Relaxed structures from a DFT study of the Si vacancy at the C core of the basal 90° Shockley partial in SiC (P63mc)

They can include metastable forms and reference structures, such as a clean host or a free molecule. Learned potentials proposed many of the starting structures, and made any amorphous part.

The defect in the dipole's cell (C448Si447, charge +2), relaxed in r2SCAN:
895
Lattice="19.5304 -20.1947 -1.4829 17.7455 20.1947 1.5496 0 0 12.3107" pbc="T T T"
C 19.095 -17.972 -0.012
Si 20.887 -17.342 -0.004
C 15.681 -15.43 -0.003
C 20.974 -15.45 0.012
Si 17.454 -14.808 0.006
Si 22.761 -14.819 0.021
C 17.496 -12.915 0.022
C 22.808 -12.917 0.036
Si 15.733 -12.288 0.02
Si 21.034 -12.286 0.032
C 10.427 -10.41 0.029
C 15.739 -10.409 0.033
C 21.051 -10.392 0.044
Si 13.968 -9.8 0.03
Si 19.273 -9.766 0.041
C 8.654 -7.935 0.023
C 13.955 -7.924 0.041
Si 10.43 -7.369 0.04
Si 15.713 -7.285 0.047
C 31.817 -5.322 0.033
Si 12.191 -4.883 0.047
Si 6.966 -4.792 0.01
Si 28.182 -4.576 0.037
C 7.085 -2.882 0.007
C 33.742 -2.815 0.008
C 28.169 -2.602 0.003
Si 5.371 -2.222 -0.037
Si 31.97 -2.154 -0.013
Si 13.527 0.237 0.049
Si 26.378 -12.307 0.053
C 26.396 -10.394 0.056
Si 24.616 -9.743 0.053
C 19.254 -7.87 0.053
C 24.616 -7.829 0.063
C 29.974 -7.831 0.053
Si 21.026 -7.233 0.06
Si 26.401 -7.176 0.066
C 10.444 -5.513 0.06
C 15.671 -5.402 0.057
C 20.973 -5.342 0.075
C 26.385 -5.255 0.078
Si 17.418 -4.745 0.066
Si 22.742 -4.693 0.086
C 12.186 -3.031 0.056
C 17.309 -2.853 0.078
C 22.621 -2.799 0.113
Si 15.534 -2.248 0.068
Si 20.796 -2.19 0.1
Si 26.223 -2.073 0.127
C 15.307 -0.364 0.075
C 20.564 -0.307 0.118
Si 18.759 0.316 0.097
Si 10.515 -2.367 0.168
Si 24.035 0.371 0.183
C 25.83 -0.218 0.293
C 10.944 -0.491 0.755
C 29.618 -0.196 1.307
C 9.905 0.344 1.343
C 12.466 -0.496 1.417
C 8.466 -0.263 1.418
Si 4.777 0.315 1.446
Si 31.408 0.382 1.434
Si 18.235 -17.336 1.528
C 18.321 -15.445 1.544
Si 14.824 -14.784 1.538
C 4.474 -2.848 1.503
C 31.001 -2.762 1.537
Si 2.732 -2.204 1.493
Si 7.996 -2.243 1.519
Si 34.675 -2.189 1.542
Si 29.209 -2.052 1.503
C 2.954 -0.309 1.46
C 34.883 -0.295 1.505
Si 36.683 0.332 1.526
C 4.917 2.2 1.475
C 31.578 2.271 1.507
Si 6.728 2.804 1.486
Si 33.351 2.876 1.525
Si 28.155 3.02 1.528
C 6.795 4.695 1.514
C 28.168 4.871 1.545
Si 29.939 5.447 1.545
C 12.2 9.763 1.548
Si 10.427 10.434 1.544
C 15.804 12.302 1.537
C 21.114 12.3 1.549
Si 17.589 12.93 1.539
Si 12.244 12.97 1.531
C 17.657 14.825 1.524
C 22.942 14.803 1.545
Si 14.104 15.481 1.514
Si 19.447 15.458 1.528
C 19.575 17.356 1.509
Si 17.822 17.996 1.499
C 23.642 -15.463 1.559
Si 20.1 -14.813 1.553
C 14.851 -12.9 1.556
C 20.147 -12.915 1.568
C 25.478 -12.937 1.587
Si 13.086 -12.28 1.555
Si 18.379 -12.29 1.565
Si 23.702 -12.287 1.58
C 13.086 -10.411 1.569
C 18.389 -10.401 1.577
C 23.722 -10.386 1.589
Si 11.313 -9.811 1.572
Si 16.616 -9.779 1.576
Si 21.94 -9.754 1.586
Si 27.289 -9.746 1.597
C 11.309 -7.94 1.585
C 16.595 -7.889 1.589
C 21.93 -7.851 1.598
C 27.297 -7.82 1.602
Si 7.774 -7.33 1.554
Si 13.078 -7.341 1.583
Si 18.36 -7.254 1.594
Si 23.709 -7.208 1.604
Si 29.081 -7.172 1.591
C 7.803 -5.454 1.551
C 13.061 -5.473 1.589
C 18.304 -5.365 1.609
C 23.667 -5.31 1.621
C 29.095 -5.238 1.578
Si 9.559 -4.923 1.563
Si 14.796 -4.793 1.595
Si 20.063 -4.719 1.617
Si 30.928 -4.663 1.569
Si 25.448 -4.644 1.627
C 9.623 -3.039 1.62
C 14.708 -2.903 1.602
C 19.936 -2.825 1.636
Si 12.954 -2.345 1.568
Si 18.133 -2.212 1.628
C 17.899 -0.328 1.639
Si 16.081 0.287 1.631
C 10.254 1.822 1.602
C 15.909 2.177 1.611
C 21.233 2.229 1.628
C 26.418 2.393 1.635
Si 12.221 2.634 1.573
Si 17.68 2.825 1.613
Si 22.974 2.879 1.635
C 12.168 4.577 1.568
C 17.592 4.713 1.594
C 22.908 4.766 1.606
Si 8.599 5.294 1.557
Si 13.979 5.28 1.578
Si 19.362 5.361 1.598
Si 24.652 5.436 1.596
C 8.624 7.216 1.552
C 13.965 7.199 1.566
C 19.327 7.256 1.582
C 24.636 7.31 1.582
C 29.947 7.318 1.564
Si 12.19 7.848 1.56
Si 17.546 7.871 1.575
Si 22.862 7.902 1.583
Si 28.174 7.921 1.567
C 17.547 9.765 1.56
C 22.858 9.78 1.571
Si 15.772 10.398 1.552
Si 21.09 10.407 1.564
Si 26.396 10.388 1.575
Si 22.885 12.912 1.554
C 25.35 -2.744 1.663
Si 23.485 -2.155 1.658
C 23.207 -0.277 1.708
Si 21.406 0.338 1.662
Si 26.614 0.547 1.875
Si 28.826 0.547 2.809
C 7.092 -2.877 3.048
Si 5.365 -2.221 3.034
C 5.635 -0.33 2.983
C 32.238 -0.267 2.987
Si 2.07 0.327 2.999
Si 7.463 0.302 2.976
Si 34.035 0.344 3.038
C 2.228 2.217 3.016
C 28.998 2.395 3.046
Si 4.029 2.841 3.022
C 16.906 17.362 3.039
C 19.095 -17.973 3.067
Si 20.886 -17.343 3.076
C 20.974 -15.451 3.091
C 15.681 -15.43 3.075
Si 17.454 -14.808 3.084
Si 22.761 -14.819 3.101
C 17.495 -12.915 3.1
C 22.808 -12.917 3.115
Si 15.732 -12.287 3.098
Si 21.035 -12.286 3.11
Si 26.379 -12.309 3.131
C 10.426 -10.409 3.107
C 15.737 -10.408 3.112
C 21.051 -10.392 3.122
C 26.397 -10.396 3.134
Si 13.967 -9.797 3.113
Si 19.272 -9.766 3.119
Si 24.617 -9.744 3.131
C 8.656 -7.925 3.098
C 13.951 -7.919 3.129
C 19.254 -7.87 3.132
C 24.617 -7.83 3.141
C 29.974 -7.831 3.13
Si 10.427 -7.35 3.121
Si 15.709 -7.28 3.131
Si 21.026 -7.233 3.138
Si 26.401 -7.176 3.143
C 10.433 -5.45 3.139
C 15.658 -5.395 3.146
C 31.817 -5.322 3.11
Si 12.226 -4.902 3.135
Si 6.97 -4.789 3.077
Si 17.404 -4.74 3.149
Si 28.182 -4.576 3.115
C 12.197 -3.009 3.137
C 33.742 -2.815 3.085
C 28.17 -2.602 3.08
Si 31.97 -2.154 3.064
C 15.119 -0.369 3.13
Si 13.184 0.207 3.105
C 13.142 2.096 3.128
C 7.587 2.164 3.051
C 34.199 2.235 3.063
Si 9.415 2.665 3.131
Si 14.957 2.772 3.131
Si 30.758 2.939 3.053
C 9.495 4.592 3.094
C 14.889 4.666 3.121
C 20.258 4.736 3.14
C 25.534 4.838 3.136
C 30.803 4.814 3.08
Si 11.287 5.256 3.107
Si 16.678 5.33 3.125
Si 5.907 5.35 3.058
Si 22.017 5.385 3.14
Si 27.29 5.468 3.094
C 11.295 7.187 3.096
C 16.65 7.232 3.112
C 21.987 7.274 3.123
C 27.287 7.332 3.105
Si 14.865 7.848 3.104
Si 9.522 7.859 3.09
Si 20.21 7.885 3.118
Si 25.514 7.92 3.118
C 9.533 9.78 3.083
C 14.874 9.753 3.09
C 20.208 9.774 3.104
C 25.511 9.788 3.115
Si 13.1 10.405 3.085
Si 18.437 10.402 3.096
Si 23.739 10.4 3.108
C 13.128 12.319 3.072
C 18.467 12.301 3.08
C 23.752 12.284 3.097
Si 14.922 12.939 3.071
Si 20.243 12.928 3.084
C 14.983 14.836 3.056
C 20.311 14.82 3.071
Si 22.089 15.447 3.075
Si 16.786 15.464 3.058
C 20.972 -5.341 3.154
C 26.386 -5.256 3.155
Si 22.741 -4.692 3.164
Si 10.45 -2.87 3.184
C 17.273 -2.845 3.161
C 22.618 -2.799 3.191
Si 15.475 -2.241 3.157
Si 20.792 -2.188 3.178
Si 26.224 -2.073 3.205
C 20.558 -0.305 3.195
Si 18.748 0.316 3.173
C 18.584 2.207 3.153
C 23.854 2.264 3.18
Si 20.34 2.849 3.16
Si 25.558 2.973 3.171
Si 24.038 0.372 3.26
C 25.832 -0.218 3.371
C 29.619 -0.196 4.385
C 8.323 -0.41 4.46
C 2.924 -0.311 4.537
Si 4.728 0.313 4.525
Si 31.409 0.382 4.511
C 18.012 19.891 4.548
Si 18.235 -17.337 4.606
C 23.641 -15.462 4.641
C 18.32 -15.446 4.622
Si 14.824 -14.784 4.616
Si 20.099 -14.813 4.631
C 14.85 -12.899 4.634
C 20.146 -12.915 4.646
Si 13.085 -12.279 4.634
Si 18.378 -12.289 4.642
C 13.084 -10.409 4.648
Si 11.311 -9.807 4.647
Si 7.774 -7.33 4.634
C 7.801 -5.453 4.625
Si 30.928 -4.663 4.646
C 4.466 -2.857 4.572
C 31.002 -2.762 4.615
Si 7.942 -2.277 4.592
Si 2.725 -2.207 4.567
Si 34.675 -2.189 4.62
Si 29.21 -2.053 4.581
C 34.883 -0.295 4.584
Si 36.683 0.331 4.604
C 4.9 2.199 4.566
C 31.578 2.271 4.585
Si 6.712 2.809 4.594
Si 33.352 2.876 4.603
Si 28.156 3.021 4.605
C 6.791 4.698 4.605
C 28.168 4.871 4.622
Si 8.603 5.282 4.637
Si 29.939 5.447 4.623
C 8.627 7.209 4.628
C 13.971 7.21 4.645
C 29.946 7.319 4.642
Si 12.19 7.847 4.634
Si 17.544 7.87 4.649
Si 28.173 7.921 4.645
C 12.2 9.762 4.624
C 17.546 9.764 4.634
C 22.858 9.781 4.648
Si 10.426 10.433 4.62
Si 15.772 10.397 4.626
Si 21.09 10.407 4.64
C 15.804 12.302 4.612
C 21.115 12.301 4.626
Si 17.589 12.93 4.615
Si 22.886 12.913 4.632
Si 12.244 12.969 4.608
C 17.656 14.824 4.6
C 22.945 14.804 4.618
Si 14.104 15.481 4.591
Si 19.446 15.457 4.603
C 19.572 17.356 4.582
Si 17.819 17.995 4.574
C 25.478 -12.934 4.668
Si 23.702 -12.286 4.658
C 18.388 -10.401 4.655
C 23.722 -10.385 4.667
Si 16.616 -9.778 4.654
Si 21.94 -9.753 4.664
Si 27.289 -9.745 4.675
C 11.304 -7.932 4.659
C 16.595 -7.888 4.667
C 21.93 -7.851 4.675
C 27.297 -7.819 4.679
Si 13.07 -7.326 4.672
Si 18.359 -7.252 4.672
Si 23.709 -7.208 4.681
Si 29.081 -7.172 4.668
C 13.04 -5.451 4.696
C 18.301 -5.363 4.685
C 23.668 -5.309 4.697
C 29.096 -5.238 4.656
Si 9.553 -4.91 4.716
Si 14.773 -4.772 4.688
Si 20.059 -4.717 4.693
Si 25.448 -4.644 4.704
C 9.614 -3.009 4.747
C 14.645 -2.878 4.699
C 19.928 -2.823 4.71
C 25.35 -2.744 4.74
Si 12.857 -2.29 4.721
Si 18.118 -2.208 4.699
Si 23.486 -2.155 4.734
C 12.329 -0.458 4.688
C 17.862 -0.325 4.694
Si 16.017 0.286 4.675
Si 21.407 0.339 4.735
C 10.373 2.035 4.688
C 15.887 2.176 4.67
C 21.234 2.23 4.703
C 26.419 2.393 4.713
Si 12.215 2.707 4.671
Si 17.667 2.822 4.68
Si 22.974 2.88 4.711
C 12.188 4.621 4.652
C 17.586 4.711 4.667
C 22.908 4.766 4.683
Si 13.984 5.297 4.657
Si 19.358 5.359 4.672
Si 24.652 5.436 4.673
C 19.326 7.255 4.657
C 24.636 7.31 4.659
Si 22.862 7.902 4.659
Si 26.398 10.391 4.652
C 23.208 -0.276 4.783
Si 10.184 0.156 4.997
Si 26.615 0.547 4.953
Si 28.827 0.547 5.886
Si 7.38 0.246 5.999
C 19.093 -17.973 6.146
C 7.052 -2.941 6.115
Si 5.346 -2.24 6.11
Si 31.971 -2.154 6.142
C 5.571 -0.343 6.05
C 32.238 -0.267 6.065
Si 2.064 0.325 6.085
Si 34.035 0.344 6.117
C 7.622 2.13 6.124
C 2.224 2.215 6.099
C 34.199 2.234 6.141
C 28.998 2.394 6.123
Si 4.024 2.84 6.108
Si 30.758 2.939 6.13
Si 5.907 5.354 6.143
C 13.128 12.32 6.149
Si 14.922 12.939 6.148
C 14.984 14.836 6.134
C 20.307 14.817 6.146
Si 16.786 15.463 6.136
C 16.907 17.362 6.116
Si 20.883 -17.343 6.156
C 20.972 -15.451 6.169
C 15.681 -15.43 6.152
Si 17.454 -14.808 6.162
Si 22.759 -14.818 6.179
C 17.494 -12.914 6.178
C 22.807 -12.916 6.193
Si 15.732 -12.287 6.176
Si 21.034 -12.285 6.188
Si 26.379 -12.304 6.21
C 10.426 -10.407 6.184
C 15.736 -10.407 6.189
C 21.051 -10.392 6.199
C 26.396 -10.392 6.212
Si 13.966 -9.795 6.191
Si 19.273 -9.766 6.196
Si 24.616 -9.742 6.208
C 8.651 -7.933 6.176
C 13.949 -7.916 6.206
C 19.255 -7.869 6.207
C 24.617 -7.828 6.218
C 29.974 -7.829 6.208
Si 10.424 -7.355 6.204
Si 15.707 -7.276 6.207
Si 21.027 -7.232 6.214
Si 26.401 -7.175 6.221
C 10.423 -5.491 6.232
C 15.656 -5.39 6.222
C 20.973 -5.341 6.228
C 26.386 -5.255 6.233
C 31.818 -5.321 6.188
Si 6.949 -4.82 6.158
Si 12.16 -4.834 6.237
Si 17.403 -4.737 6.225
Si 22.742 -4.692 6.24
Si 28.182 -4.575 6.192
C 17.272 -2.843 6.235
C 33.743 -2.816 6.163
C 28.17 -2.602 6.158
Si 15.476 -2.234 6.233
Si 20.792 -2.188 6.249
C 15.165 -0.356 6.219
Si 13.293 0.247 6.227
Si 18.742 0.317 6.231
C 13.18 2.137 6.207
C 18.58 2.209 6.221
Si 9.479 2.703 6.231
Si 14.976 2.792 6.208
Si 20.338 2.85 6.233
Si 25.558 2.974 6.249
C 9.502 4.621 6.194
C 14.904 4.685 6.198
C 20.258 4.737 6.215
C 25.533 4.838 6.213
C 30.803 4.814 6.157
Si 11.299 5.283 6.191
Si 16.686 5.339 6.202
Si 22.016 5.385 6.216
Si 27.29 5.468 6.172
C 11.299 7.204 6.177
C 16.656 7.239 6.19
C 21.987 7.274 6.2
C 27.287 7.333 6.182
Si 9.522 7.862 6.168
Si 14.872 7.859 6.18
Si 20.21 7.885 6.193
Si 25.513 7.92 6.194
C 9.533 9.782 6.16
C 14.876 9.76 6.166
C 20.207 9.773 6.179
C 25.511 9.788 6.191
Si 13.101 10.408 6.161
Si 18.436 10.402 6.171
Si 23.738 10.4 6.185
C 18.465 12.3 6.156
C 23.751 12.283 6.174
Si 20.241 12.925 6.161
Si 22.085 15.44 6.151
C 12.096 -2.948 6.268
C 22.619 -2.798 6.265
Si 26.224 -2.073 6.282
C 20.555 -0.304 6.26
Si 24.038 0.372 6.336
C 23.854 2.264 6.257
Si 10.354 -2.38 6.365
C 25.832 -0.218 6.448
C 9.809 -0.566 6.729
C 8.282 -0.543 7.39
C 29.618 -0.196 7.462
C 2.927 -0.313 7.624
Si 4.736 0.308 7.61
Si 31.409 0.382 7.589
C 4.913 2.196 7.643
C 18.008 19.89 7.63
Si 18.233 -17.336 7.684
C 23.641 -15.462 7.716
C 18.319 -15.445 7.699
Si 14.824 -14.784 7.693
Si 20.098 -14.812 7.708
C 14.85 -12.9 7.711
C 20.146 -12.914 7.723
C 25.478 -12.933 7.743
Si 13.085 -12.281 7.711
Si 18.378 -12.289 7.72
Si 23.702 -12.285 7.735
C 13.084 -10.412 7.724
C 18.389 -10.401 7.732
C 23.722 -10.384 7.744
Si 11.312 -9.808 7.726
Si 16.616 -9.778 7.73
Si 21.94 -9.753 7.741
C 11.305 -7.938 7.739
C 16.597 -7.888 7.741
Si 7.769 -7.335 7.714
Si 13.066 -7.316 7.744
Si 18.361 -7.252 7.747
Si 29.081 -7.171 7.746
C 7.792 -5.47 7.707
C 29.096 -5.237 7.734
Si 30.928 -4.663 7.724
C 4.463 -2.863 7.658
C 31.002 -2.762 7.693
Si 7.895 -2.376 7.67
Si 2.725 -2.209 7.65
Si 34.676 -2.189 7.699
Si 29.209 -2.052 7.659
C 34.883 -0.296 7.663
Si 16.085 0.297 7.747
Si 36.683 0.331 7.686
C 15.911 2.188 7.746
C 31.578 2.271 7.662
Si 6.739 2.796 7.659
Si 33.351 2.876 7.681
Si 28.155 3.02 7.683
C 6.799 4.693 7.681
C 12.22 4.663 7.735
C 17.596 4.718 7.745
C 28.167 4.87 7.7
Si 8.606 5.296 7.722
Si 14.007 5.324 7.735
Si 19.365 5.363 7.749
Si 29.938 5.447 7.7
C 8.626 7.22 7.71
C 13.981 7.228 7.723
C 19.33 7.258 7.735
C 24.636 7.31 7.736
C 29.946 7.318 7.719
Si 12.196 7.858 7.714
Si 17.549 7.875 7.726
Si 22.862 7.901 7.736
Si 28.173 7.923 7.722
C 12.202 9.769 7.702
C 17.547 9.767 7.712
C 22.857 9.779 7.725
Si 10.427 10.436 7.698
Si 15.773 10.401 7.704
Si 21.088 10.403 7.718
Si 26.395 10.39 7.73
C 15.803 12.304 7.69
C 21.108 12.294 7.703
Si 17.588 12.93 7.692
Si 22.878 12.902 7.711
Si 12.244 12.97 7.686
C 17.656 14.824 7.678
C 22.928 14.786 7.696
Si 14.105 15.481 7.669
Si 19.446 15.456 7.682
C 19.573 17.354 7.662
Si 17.819 17.994 7.653
Si 27.289 -9.742 7.752
C 21.93 -7.851 7.752
C 27.297 -7.817 7.757
Si 23.709 -7.207 7.759
C 13.037 -5.441 7.761
C 18.305 -5.364 7.758
C 23.668 -5.309 7.774
Si 9.554 -4.905 7.784
Si 14.772 -4.771 7.763
Si 20.063 -4.717 7.768
Si 25.448 -4.644 7.781
C 14.667 -2.876 7.779
C 19.937 -2.824 7.784
C 25.35 -2.744 7.816
Si 12.894 -2.275 7.804
Si 18.133 -2.209 7.769
Si 23.486 -2.155 7.809
C 12.559 -0.393 7.847
C 17.9 -0.325 7.765
Si 21.405 0.339 7.807
C 10.488 2.092 7.805
C 21.231 2.23 7.778
C 26.418 2.393 7.79
Si 12.284 2.768 7.761
Si 17.681 2.83 7.756
Si 22.973 2.879 7.788
C 22.907 4.766 7.76
Si 24.652 5.436 7.75
C 9.572 -3.072 7.856
C 23.206 -0.277 7.858
Si 26.614 0.546 8.031
Si 10.718 0.21 8.085
Si 7.504 0.229 9.026
Si 28.826 0.547 8.965
C 5.642 -0.344 9.114
C 32.237 -0.267 9.143
C 19.094 -17.972 9.223
Si 20.885 -17.342 9.231
C 15.681 -15.43 9.23
C 20.972 -15.45 9.246
Si 17.454 -14.807 9.239
Si 6.951 -4.828 9.242
C 7.044 -2.951 9.227
C 33.743 -2.815 9.241
C 28.169 -2.602 9.236
Si 5.354 -2.237 9.193
Si 31.971 -2.154 9.22
Si 2.074 0.326 9.168
Si 34.034 0.344 9.195
C 7.672 2.123 9.18
C 2.226 2.216 9.176
C 34.198 2.235 9.219
C 28.997 2.394 9.201
Si 4.028 2.839 9.179
Si 30.758 2.939 9.208
C 30.802 4.813 9.235
Si 5.907 5.354 9.212
Si 27.29 5.468 9.249
Si 9.524 7.869 9.247
C 9.533 9.787 9.239
C 14.878 9.765 9.246
Si 13.102 10.411 9.24
C 13.128 12.322 9.228
C 18.463 12.3 9.235
Si 14.923 12.939 9.227
Si 20.239 12.923 9.239
C 14.984 14.836 9.212
C 20.304 14.815 9.226
Si 22.083 15.433 9.232
Si 16.787 15.463 9.214
C 16.908 17.361 9.196
Si 22.759 -14.818 9.254
C 17.495 -12.915 9.255
C 22.807 -12.916 9.27
Si 15.732 -12.288 9.253
Si 21.034 -12.285 9.265
Si 26.378 -12.303 9.286
C 10.425 -10.411 9.261
C 15.737 -10.409 9.265
C 21.051 -10.392 9.276
C 26.396 -10.392 9.289
Si 13.967 -9.797 9.264
Si 19.273 -9.766 9.273
Si 24.616 -9.742 9.286
C 8.652 -7.932 9.257
C 13.953 -7.92 9.274
C 19.256 -7.87 9.284
C 24.616 -7.828 9.296
C 29.974 -7.829 9.286
Si 10.426 -7.354 9.282
Si 15.711 -7.28 9.28
Si 21.027 -7.233 9.292
Si 26.4 -7.175 9.299
C 10.428 -5.495 9.311
C 15.666 -5.396 9.291
C 20.974 -5.341 9.305
C 26.385 -5.255 9.311
C 31.818 -5.321 9.266
Si 12.165 -4.84 9.302
Si 17.413 -4.741 9.299
Si 22.743 -4.692 9.317
Si 28.182 -4.575 9.27
C 12.114 -2.954 9.331
C 17.302 -2.848 9.309
C 22.622 -2.799 9.343
Si 15.522 -2.236 9.303
Si 20.798 -2.189 9.327
C 15.29 -0.35 9.303
C 20.565 -0.306 9.34
Si 13.497 0.273 9.303
Si 18.761 0.318 9.312
C 13.24 2.161 9.297
C 18.586 2.21 9.301
C 23.852 2.263 9.334
Si 9.53 2.706 9.298
Si 15.016 2.815 9.291
Si 20.342 2.851 9.312
Si 25.557 2.973 9.326
C 9.515 4.628 9.276
C 14.924 4.702 9.278
C 20.26 4.738 9.294
C 25.533 4.837 9.29
Si 11.31 5.298 9.268
Si 16.7 5.35 9.281
Si 22.018 5.385 9.295
C 11.301 7.214 9.255
C 16.663 7.247 9.268
C 21.988 7.274 9.278
C 27.287 7.332 9.259
Si 14.878 7.868 9.259
Si 20.212 7.886 9.273
Si 25.513 7.919 9.272
C 20.206 9.772 9.259
C 25.51 9.786 9.27
Si 18.435 10.402 9.25
Si 23.736 10.396 9.264
C 23.746 12.275 9.253
Si 10.364 -2.396 9.415
Si 26.223 -2.073 9.36
Si 24.034 0.372 9.414
C 25.829 -0.218 9.525
C 9.959 -0.559 9.793
C 8.386 -0.508 10.475
C 29.618 -0.196 10.54
C 4.471 -2.854 10.744
Si 7.94 -2.342 10.746
Si 2.733 -2.206 10.731
Si 29.209 -2.052 10.736
C 2.959 -0.31 10.702
C 34.883 -0.295 10.741
Si 4.787 0.31 10.675
Si 31.408 0.382 10.667
C 4.922 2.197 10.708
C 31.578 2.271 10.74
Si 6.738 2.798 10.702
C 6.799 4.694 10.746
Si 14.105 15.481 10.747
C 19.575 17.354 10.744
Si 17.821 17.995 10.734
C 18.014 19.891 10.712
Si 18.234 -17.336 10.761
C 23.642 -15.463 10.79
C 18.32 -15.445 10.777
Si 14.824 -14.784 10.771
Si 20.099 -14.812 10.786
C 14.851 -12.901 10.789
C 20.146 -12.915 10.801
C 25.478 -12.936 10.819
Si 13.086 -12.282 10.788
Si 18.378 -12.29 10.797
Si 23.702 -12.286 10.812
C 13.087 -10.414 10.8
C 18.39 -10.401 10.809
C 23.722 -10.385 10.822
Si 11.315 -9.814 10.802
Si 16.617 -9.78 10.807
Si 21.94 -9.753 10.819
Si 27.289 -9.744 10.83
C 11.311 -7.949 10.813
C 16.598 -7.891 10.817
C 21.93 -7.851 10.83
C 27.297 -7.818 10.835
Si 7.776 -7.325 10.793
Si 13.074 -7.33 10.812
Si 18.362 -7.254 10.824
Si 23.709 -7.207 10.837
Si 29.081 -7.171 10.824
C 7.806 -5.451 10.794
C 13.054 -5.461 10.821
C 18.309 -5.367 10.836
C 29.095 -5.238 10.811
Si 14.789 -4.785 10.831
Si 20.067 -4.719 10.847
Si 30.928 -4.663 10.802
C 14.71 -2.892 10.84
C 31.001 -2.762 10.771
Si 12.952 -2.308 10.841
Si 34.675 -2.189 10.776
C 12.732 -0.414 10.842
Si 16.136 0.297 10.841
Si 36.683 0.332 10.763
C 15.925 2.188 10.837
Si 12.32 2.783 10.837
Si 17.691 2.833 10.841
Si 33.351 2.876 10.758
Si 28.155 3.02 10.761
C 12.23 4.669 10.811
C 17.6 4.72 10.826
C 22.907 4.765 10.839
C 28.167 4.87 10.777
Si 8.602 5.3 10.787
Si 14.014 5.328 10.812
Si 19.367 5.365 10.83
Si 24.652 5.436 10.829
Si 29.938 5.446 10.778
C 8.626 7.222 10.787
C 13.983 7.23 10.799
C 19.331 7.258 10.815
C 24.636 7.309 10.814
C 29.946 7.317 10.796
Si 12.197 7.858 10.794
Si 17.55 7.876 10.807
Si 22.862 7.901 10.816
Si 28.173 7.921 10.799
C 12.202 9.769 10.782
C 17.548 9.768 10.793
C 22.857 9.779 10.805
Si 10.427 10.437 10.777
Si 15.773 10.4 10.786
Si 21.088 10.403 10.797
Si 26.396 10.39 10.809
C 15.803 12.304 10.77
C 21.108 12.293 10.782
Si 17.589 12.93 10.772
Si 22.878 12.901 10.788
Si 12.244 12.971 10.765
C 17.656 14.824 10.758
C 22.927 14.783 10.778
Si 19.446 15.456 10.761
C 23.667 -5.309 10.853
Si 9.573 -4.887 10.855
Si 25.448 -4.644 10.86
C 19.947 -2.826 10.864
C 25.349 -2.744 10.895
Si 18.149 -2.212 10.851
Si 23.485 -2.155 10.889
C 17.931 -0.327 10.856
C 23.205 -0.277 10.939
Si 21.404 0.338 10.891
C 10.534 2.083 10.896
C 21.231 2.229 10.859
C 26.417 2.392 10.868
Si 22.973 2.879 10.867
C 9.619 -3.032 10.956
Si 10.988 0.225 11.071
Si 26.613 0.546 11.108
Si 28.826 0.546 12.042
Si 7.559 0.281 12.119
C 5.693 -0.333 12.208
C 32.237 -0.267 12.221
Si 2.081 0.327 12.238
C 2.23 2.217 12.25
C 7.644 2.156 12.232
Si 4.032 2.839 12.25
Si 34.034 0.345 12.272
C 34.198 2.235 12.297
C 28.997 2.394 12.279
Si 9.464 2.717 12.318
Si 30.757 2.939 12.286
C 9.505 4.623 12.343
C 30.802 4.814 12.312
Si 11.3 5.28 12.342
Si 5.907 5.351 12.285
Si 27.29 5.468 12.327
C 11.298 7.202 12.333
C 16.658 7.241 12.347
C 27.287 7.332 12.337
Si 9.522 7.865 12.325
Si 14.871 7.857 12.341
C 9.533 9.784 12.316
C 14.876 9.758 12.328
C 20.207 9.773 12.338
C 25.51 9.785 12.348
Si 13.101 10.408 12.32
Si 18.436 10.402 12.33
Si 23.739 10.4 12.342
C 13.129 12.32 12.306
C 18.465 12.301 12.314
C 23.751 12.282 12.331
Si 14.923 12.939 12.306
Si 20.241 12.926 12.318
C 14.984 14.836 12.29
C 20.308 14.818 12.305
Si 22.087 15.441 12.31
Si 16.786 15.463 12.292
C 16.907 17.362 12.274
C 13.234 2.119 12.372
C 18.586 2.208 12.388
C 23.852 2.263 12.413
Si 15.011 2.802 12.377
Si 20.342 2.85 12.394
Si 25.557 2.973 12.404
C 14.914 4.688 12.356
C 20.26 4.737 12.374
C 25.533 4.837 12.369
Si 16.694 5.343 12.362
Si 22.018 5.385 12.374
C 21.988 7.274 12.357
Si 20.211 7.886 12.352
Si 25.513 7.919 12.35
C 18.018 19.892 13.785
